Relaxed structures: Mo(110) on TaN-ended TaN(11−21) (ε-TaN structure)

The metal film is strained to fit the substrate, and the learned potential PET-MAD placed it. DFT then relaxed the substrate's upper half and the film's two nearest planes, with the rest of the film rigid.

The substrate's slab alone (30 N and 30 Ta atoms), relaxed in r2SCAN+rVV10:
60
Lattice="5.9465 0 0 -1.6911 11.7721 0 0 0 28.7832" pbc="T T F"
N 4.218 2.735 5.5
N 3.372 8.621 5.5
N 1.261 1.68 6.33
Ta 4.178 4.463 6.257
N 0.416 7.566 6.33
Ta 3.333 10.348 6.257
N 3.668 0.062 6.574
N 2.823 5.948 6.574
Ta 5.208 1.657 6.729
Ta 4.363 7.543 6.729
Ta 0.792 5.702 6.825
Ta -0.053 11.588 6.825
Ta 2.24 2.652 7.735
Ta 1.394 8.538 7.735
N 5.058 5.81 8.11
N 4.213 11.696 8.11
N 4.017 1.968 8.535
N 1.384 4.321 8.486
N 3.172 7.854 8.535
N 0.539 10.207 8.486
Ta 5.268 3.783 8.735
Ta 3.004 5.747 8.731
Ta 4.422 9.669 8.735
Ta 2.158 11.633 8.731
Ta 0.846 0.976 9.685
Ta 0 6.862 9.685
N 3.636 4.202 10.105
N 2.791 10.088 10.105
N 2.614 0.349 10.457
N -0.016 2.622 10.471
N 1.768 6.235 10.457
N -0.862 8.508 10.471
Ta 3.816 2.13 10.663
Ta 1.577 4.08 10.658
Ta 2.971 8.016 10.663
Ta 0.731 9.966 10.658
Ta 4.526 5.214 11.635
Ta 3.681 11.1 11.635
N 2.259 2.595 12.105
N 1.414 8.482 12.105
N 4.49 1.013 12.363
N 0.373 4.581 12.362
N 3.645 6.899 12.363
N -0.472 10.467 12.362
Ta 2.395 0.5 12.614
Ta 0.161 2.434 12.616
Ta 1.549 6.386 12.614
Ta -0.684 8.32 12.616
Ta 3.181 3.662 13.612
Ta 2.336 9.548 13.612
N 0.767 0.878 13.938
N -0.078 6.764 13.938
Ta 4.693 0.767 14.376
N 4.934 2.94 14.389
Ta 0.1 4.75 14.375
N 2.214 5.297 14.387
Ta 3.847 6.654 14.376
N 4.089 8.826 14.389
Ta -0.746 10.636 14.375
N 1.369 11.183 14.387

The strained film alone (40 Mo atoms), relaxed in r2SCAN+rVV10:
40
Lattice="5.9465 0 0 -1.6911 11.7721 0 0 0 28.7832" pbc="T T F"
Mo -0.162 1.665 16.777
Mo 2.811 1.665 16.777
Mo 1.284 4.019 16.777
Mo 4.257 4.019 16.777
Mo -0.244 6.373 16.777
Mo 2.73 6.373 16.777
Mo 1.202 8.728 16.777
Mo 4.175 8.728 16.777
Mo -0.325 11.082 16.777
Mo 2.648 11.082 16.777
Mo 1.325 1.665 18.879
Mo 4.298 1.665 18.879
Mo -0.203 4.019 18.879
Mo 2.77 4.019 18.879
Mo 1.243 6.373 18.879
Mo 4.216 6.373 18.879
Mo -0.285 8.728 18.879
Mo 2.689 8.728 18.879
Mo 1.161 11.082 18.879
Mo 4.134 11.082 18.879
Mo -0.161 1.665 21.11
Mo 2.812 1.665 21.11
Mo 1.285 4.02 21.11
Mo 4.258 4.02 21.11
Mo -0.243 6.374 21.11
Mo 2.731 6.374 21.11
Mo 1.203 8.729 21.11
Mo 4.176 8.729 21.11
Mo -0.324 11.083 21.11
Mo 2.649 11.083 21.11
Mo 1.326 1.665 23.333
Mo 4.299 1.665 23.333
Mo -0.202 4.02 23.333
Mo 2.771 4.02 23.333
Mo 1.244 6.374 23.333
Mo 4.217 6.374 23.333
Mo -0.284 8.729 23.333
Mo 2.69 8.729 23.333
Mo 1.162 11.083 23.333
Mo 4.135 11.083 23.333
